Relaxed point defects in Ga3AlO6 (Cm)

Each is one defect in a periodic cell, named by the atoms that it adds and removes. Nearby atoms may have rearranged, and its site needn't be the most stable one. Unless it was free, the lattice is the bulk crystal's, which may come from another functional.

One interstitial H atom (Al10Ga30HO60, charge +1), loosely relaxed in r2SCAN:
101
Lattice="4.672 -7.4915 5.5905 4.672 7.4915 5.5905 -2.7828 0 11.199" pbc="T T T"
Ga 1.48 -1.497 1.775
Ga 1.48 1.504 1.774
O 1.327 0.004 3.19
Al 3.187 -2.996 3.836
Al 3.097 0.005 3.832
Al 3.187 3.004 3.837
Ga -0.061 0.002 4.446
O 2.86 -4.486 4.94
O 2.905 -1.478 4.932
O 2.903 1.487 4.932
O 2.861 4.494 4.941
O 0.492 0.002 6.196
Ga 3.251 -4.489 6.73
Ga 3.258 -1.498 6.733
Ga 3.259 1.503 6.733
Ga 3.251 4.496 6.732
O 4.271 -5.985 7.037
O 4.278 -2.994 7.039
O 4.293 0.002 6.988
O 4.277 3 7.039
O 4.271 5.992 7.038
Ga 6.164 -3.005 7.391
Ga 0.094 -1.493 7.366
Ga 6.165 0.003 7.411
Ga 0.094 1.497 7.365
Ga 6.165 3.011 7.388
O 1.961 -4.494 8.086
O 1.973 -1.492 8.085
O 1.974 1.497 8.086
O 1.96 4.499 8.087
O 6.031 -4.502 8.788
O 6.021 -1.499 8.79
O -0.039 0.003 8.776
O 6.02 1.504 8.789
O 6.031 4.509 8.786
Al 1.778 -3.002 9.415
Al 7.851 -1.494 9.434
Al 1.778 0.003 9.402
Al 7.851 1.502 9.434
Al 1.779 3.007 9.417
O 3.607 -5.987 9.745
O 3.606 -3 9.743
O 3.607 3.005 9.742
O 3.607 5.991 9.745
O 3.605 0.002 9.759
Ga 4.634 -4.494 10.031
Ga 4.624 -1.502 10.028
Ga -1.414 0.005 10.041
Ga 4.624 1.506 10.027
Ga 4.636 4.499 10.031
O 1.438 -4.495 10.529
O 1.461 -1.487 10.518
O 7.518 0.004 10.534
O 1.463 1.492 10.52
O 1.438 4.499 10.53
O 5.157 -4.495 11.792
O 5.114 -1.492 11.798
O -0.895 0.004 11.81
O 5.113 1.496 11.797
O 5.158 4.499 11.791
Ga 1.85 -4.506 12.319
Ga 1.805 -1.534 12.295
Ga 7.938 0.004 12.315
Ga 1.808 1.535 12.298
Ga 1.85 4.507 12.32
O 2.874 -5.996 12.625
O 2.86 -2.996 12.626
O 2.861 2.998 12.627
O 2.874 5.998 12.626
O 2.806 -0.001 12.791
Ga 4.758 -3.004 12.959
Ga 4.815 0.002 12.95
Ga 4.76 3.008 12.958
O 0.58 -4.487 13.7
O 0.575 -1.48 13.701
O 6.651 0.002 13.678
O 0.574 1.488 13.701
O 0.58 4.493 13.701
H 2.542 0.006 14.096
O 4.631 -4.497 14.37
O 4.633 -1.492 14.369
O 4.635 1.497 14.367
O 4.63 4.501 14.37
Al 6.458 -1.498 15.015
Al 6.458 1.502 15.014
O 2.322 0.002 15.175
O 2.226 -5.995 15.355
O 2.244 -2.995 15.352
O 2.244 3.004 15.354
O 2.227 6.004 15.356
Ga 3.255 -4.509 15.635
Ga 3.254 4.518 15.637
Ga 3.325 -1.563 15.681
Ga 3.324 1.569 15.677
O 6.12 0.002 16.12
O 3.784 -4.491 17.4
O 3.778 -1.487 17.425
O 3.776 1.492 17.422
O 3.787 4.499 17.401
Ga 6.52 0.001 17.916
O 5.25 0.003 19.296

One interstitial H atom (Al10Ga30HO60, charge -1), loosely relaxed in r2SCAN:
101
Lattice="4.672 -7.4915 5.5905 4.672 7.4915 5.5905 -2.7828 0 11.199" pbc="T T T"
Ga 1.488 1.483 1.81
O 1.35 -0.02 3.207
Al 3.185 -2.988 3.835
Al 3.183 0.006 3.844
Al 3.164 2.996 3.851
Ga -0.021 -0.006 4.459
O 2.905 -4.497 4.948
O 2.868 -1.492 4.941
O 2.841 1.5 4.969
O 2.84 4.491 4.969
O 0.47 -0.018 6.227
Ga 3.332 -4.497 6.737
Ga 3.224 -1.482 6.737
Ga 3.266 1.503 6.741
Ga 3.266 4.489 6.741
O 4.277 0.001 7.036
O 4.288 2.996 7.048
O 4.277 5.99 7.036
O 4.25 -6.04 7.095
O 4.249 -2.952 7.095
Ga 6.159 -2.986 7.401
Ga 0.073 -1.521 7.396
Ga 0.098 1.489 7.39
O 2.02 -4.494 8.11
O 1.97 -1.48 8.116
O 1.968 1.505 8.07
O 1.967 4.489 8.07
O 6.018 -4.496 8.809
O 6.022 -1.482 8.796
O -0.043 -0.013 8.79
O 6.042 1.504 8.792
O 6.041 4.487 8.792
Al 7.855 -1.508 9.434
Al 1.806 -0.01 9.425
Al 7.857 1.486 9.426
Al 1.795 2.997 9.435
Al 1.803 -2.984 9.463
O 3.647 0.004 9.738
O 3.645 5.992 9.737
O 3.627 -5.999 9.781
O 3.627 -2.989 9.782
O 3.645 2.998 9.755
Ga 4.636 -4.494 10.055
Ga 4.651 -1.49 10.05
Ga -1.409 -0.005 10.061
Ga 4.658 1.498 10.063
Ga 4.657 4.498 10.062
O 7.538 -0.01 10.531
O 1.52 1.454 10.47
O 1.522 4.54 10.472
O 1.486 -4.494 10.553
O 1.491 -1.489 10.556
O 5.129 -4.494 11.819
O 5.142 -1.479 11.818
O -0.901 0.002 11.821
O 5.264 1.474 11.797
O 5.264 4.521 11.797
H 0.891 2.998 12.077
Ga 1.879 -4.494 12.341
Ga 1.884 -1.432 12.347
Ga 7.897 -0.018 12.326
Ga 1.807 1.662 12.313
Ga 1.808 4.334 12.314
O 2.875 -6.015 12.645
O 2.874 -2.972 12.645
O 2.853 0.101 12.637
O 2.854 5.895 12.637
O 3.084 2.998 12.681
Ga 4.77 -2.986 12.981
Ga -1.285 -1.502 12.983
Ga 4.745 0.025 12.986
Ga 4.889 2.998 12.964
O 0.589 -4.495 13.698
O 0.582 -1.498 13.696
O 6.642 -0.017 13.705
O 0.555 1.443 13.774
O 0.555 4.547 13.776
O 4.626 -4.494 14.396
O 4.629 -1.485 14.382
O 4.679 1.486 14.413
O 4.679 4.508 14.413
Al 6.477 -1.487 15.016
Al 6.475 1.487 15.054
O 2.23 -6.015 15.327
O 2.229 -2.98 15.328
O 2.239 -0.001 15.369
O 2.224 2.995 15.353
O 2.238 5.99 15.369
Ga 3.218 -4.498 15.622
Ga 3.261 1.501 15.625
Ga 3.261 4.488 15.625
Ga 3.263 -1.499 15.651
O 6.162 -0.007 16.147
O 3.477 -4.497 17.421
O 3.771 -1.505 17.412
O 3.764 1.498 17.4
O 3.762 4.491 17.399
Ga 6.557 -0.063 17.938
Ga 3.387 0 18.573
Ga 3.394 2.995 18.573
O 5.255 -0.002 19.287
